Relaxed surfaces of PdMn22B6 (Fm-3m)

Miller indices refer to the conventional cell with roughly a = 10.9 Å. A slab's termination, or an adsorbate's site, needn't be the most stable one. Unless it was free, the lattice is the bulk crystal's, which may come from another functional.

A (111) slab (12 B, 44 Mn and 2 Pd atoms, net moment 0.6 μB), relaxed in r2SCAN with the first 23 atoms held:
58
Lattice="7.7007 0 0 -3.7885 6.7348 0 0 0 26.0545" pbc="T T F"
Mn -1.81 3.42 11.11
Mn 1.821 3.377 11.102
Mn 0.058 6.584 11.084
Mn 6.373 0.724 11.332
Mn 1.31 0.763 11.331
Mn 3.86 5.164 11.352
B -1.598 5.474 11.741
B 1.677 5.468 11.734
B -0.06 2.492 11.753
Mn 3.905 2.178 11.959
Mn 0.062 4.472 12.577
Pd 0 0 13.522
Mn 2.645 0.042 13.491
Mn 6.35 2.308 13.528
Mn -2.437 4.426 13.517
Mn 2.617 4.398 13.477
Mn 1.295 2.337 13.568
Mn 1.267 6.693 13.554
Mn 3.851 2.262 14.467
Mn 0.007 4.557 15.086
B 2.235 1.266 15.31
B 5.511 1.26 15.304
B 3.972 4.243 15.291
Mn 2.565 4.439 7.025
Pd 3.833 2.16 7.142
Mn -1.298 6.638 7.07
Mn 1.35 6.623 7.133
Mn 1.214 2.18 7.233
Mn 6.451 2.155 7.171
Mn 5.192 4.432 7.173
Mn 0.036 4.439 8.019
Mn 3.906 6.719 8.656
B -1.622 3.449 9.018
B 1.735 3.467 9.011
B 0.131 6.47 8.987
Mn 5.196 1.466 9.347
Mn 3.903 3.781 9.311
Mn 2.553 1.42 9.356
Mn 0.011 2.361 9.616
Mn 1.891 5.523 9.581
Mn -1.742 5.551 9.593
Mn 0.045 1.583 15.728
Mn -2.423 5.993 15.703
Mn 2.584 5.968 15.738
Mn 3.86 0.144 15.933
Mn 5.734 3.337 15.911
Mn 2.048 3.36 15.901
Mn 2.042 1.233 17.465
Mn 5.611 1.236 17.47
Mn 3.882 4.371 17.467
Mn 0.011 2.947 17.844
Mn -1.277 5.294 17.833
Mn 1.361 5.318 17.799
B 3.787 0.311 17.97
B 2.099 3.321 18.003
B 5.56 3.297 17.991
Mn -0.007 0.011 18.057
Mn 3.816 2.315 18.954

A (110) slab (18 B, 66 Mn and 3 Pd atoms, net moment 3.3 μB), relaxed in r2SCAN with the first 29 atoms held:
87
Lattice="7.7273 0 0 -0.1553 10.9863 0 0 0 24.7185" pbc="T T F"
Mn 5.677 1.253 11.019
B 3.783 2.352 11.021
Mn 0.016 2.751 11.027
Mn 1.101 5.448 11.011
Pd 3.776 5.483 11.042
Mn 5.533 9.694 11.031
Mn 2.018 1.272 11.054
Mn 6.45 5.517 11.074
Mn 7.535 8.214 11.058
B 3.768 8.613 11.064
Mn 1.874 9.712 11.066
Mn 0.001 0.004 12.249
Mn 5.119 3.564 12.345
Mn 2.374 7.366 12.317
Mn 2.494 3.564 12.37
Mn 5.036 7.364 12.409
B 5.379 10.938 12.714
B 2.181 0.044 12.794
Mn 3.691 9.675 12.846
Mn 3.847 1.289 12.886
Mn 7.634 4.172 13.071
Mn -0.092 6.773 13.11
B 1.574 5.417 13.162
B 5.948 5.509 13.243
Mn 6.291 9.083 13.547
Mn 1.261 1.897 13.587
Mn 6.363 1.898 13.612
Mn 1.226 9.081 13.639
Mn 3.753 5.457 13.707
Mn 1.607 4.133 7
Mn 5.972 4.128 7.048
Mn 1.557 6.823 7.009
Mn 6.014 6.787 7.031
Mn 5.087 0.006 7.116
Pd -0.15 10.967 7.148
Mn 2.597 0.151 7.173
B 7.605 8.12 7.226
B 7.644 2.878 7.296
Mn 3.794 8.202 7.288
Mn 3.802 2.687 7.355
Mn 3.798 5.495 8.089
Mn 6.295 1.844 8.46
Mn 1.209 9.111 8.499
Mn 6.277 9.119 8.498
Mn 1.23 1.853 8.568
B 1.646 5.477 8.853
B 5.932 5.48 8.924
Mn 7.662 4.219 8.963
Mn -0.085 6.787 9.004
Mn 3.699 9.663 9.18
Mn 3.845 1.268 9.258
B 5.35 10.93 9.316
B 2.179 0.018 9.412
Mn 2.514 3.601 9.682
Mn 5.169 3.616 9.736
Mn 2.455 7.363 9.698
Mn 5.082 7.394 9.718
Mn 7.538 10.974 9.826
Mn 4.878 10.906 14.845
Mn 3.758 2.781 14.915
B -0.029 3.104 14.922
Mn 1.71 4.211 14.897
Mn 5.836 4.22 14.934
Mn 5.813 6.746 14.924
Mn 1.713 6.784 14.88
B 7.571 7.874 14.87
Mn 3.803 8.233 14.879
Mn 2.521 10.966 14.913
Pd 7.545 10.973 14.993
Mn 3.794 5.55 16.119
Mn 1.336 1.861 16.241
Mn 6.347 1.893 16.243
Mn 6.28 9.03 16.276
Mn 1.228 9.06 16.268
B 1.69 5.515 16.568
B 5.919 5.508 16.669
Mn -0.027 4.187 16.844
Mn 7.601 6.799 16.805
B 1.86 10.915 16.944
B 5.538 10.948 16.884
Mn 3.759 9.643 17.064
Mn 3.851 1.261 17.171
Mn 2.53 3.704 17.402
Mn 4.976 7.277 17.522
Mn 5.086 3.691 17.551
Mn 2.362 7.257 17.597
Mn 7.719 0.012 17.735

A (100) slab (12 B, 44 Mn and 2 Pd atoms, net moment 0.2 μB), relaxed in r2SCAN with the first 24 atoms held:
58
Lattice="7.7007 0 0 0.0449 7.7928 0 0 0 23.9958" pbc="T T F"
Mn 3.851 2.085 10.037
Mn 2.091 3.922 10.005
Mn 5.722 3.891 10.036
Mn 3.892 5.722 10.031
Pd 0 0 11.327
B 2.235 2.191 11.338
B 5.511 2.183 11.339
Mn 0.053 2.679 11.313
Mn 7.693 5.114 11.341
B 2.235 5.61 11.315
B 5.51 5.602 11.316
Mn 2.69 7.792 11.275
Mn 5.056 0.001 11.379
Mn 3.854 2.071 12.623
Mn 2.024 3.902 12.618
Mn 5.655 3.87 12.649
Mn 3.895 5.708 12.617
Mn 6.39 1.338 13.223
Mn 1.327 1.36 13.191
Mn 1.396 6.445 13.201
Mn 6.451 6.396 13.201
B 3.773 3.885 13.747
Mn 3.796 0.004 14.008
Mn 0.038 3.869 14.122
Mn 0.115 1.877 7.016
Mn 0.144 5.939 7.017
Mn 1.955 0.01 7.054
Mn 5.914 0.006 7.065
Mn 5.143 2.533 7.659
Mn 2.583 2.568 7.727
Mn 2.62 5.247 7.705
Mn 5.177 5.271 7.671
B 0.043 0.015 8.327
Mn 7.676 3.913 8.573
Mn 3.914 0.008 8.707
B 3.958 3.909 8.88
Mn 6.332 1.351 9.441
Mn 1.376 6.468 9.423
Mn 1.307 1.356 9.462
Mn 6.407 6.438 9.453
B 0.094 7.781 14.487
Mn 2.539 5.252 14.839
Mn 2.538 2.549 14.925
Mn 5.111 2.581 14.871
Mn 5.062 5.264 14.86
Mn 7.693 1.77 15.605
Mn 5.88 7.73 15.618
Mn 1.869 7.752 15.706
Mn 0.076 5.927 15.763
B 5.994 1.671 16.602
B 1.68 1.709 16.748
Mn 6.368 3.803 16.692
B 1.961 5.815 16.744
B 5.918 5.883 16.659
Mn 3.829 1.464 16.933
Mn 1.205 3.762 16.856
Pd 3.744 4.178 16.862
Mn 3.914 6.726 16.931
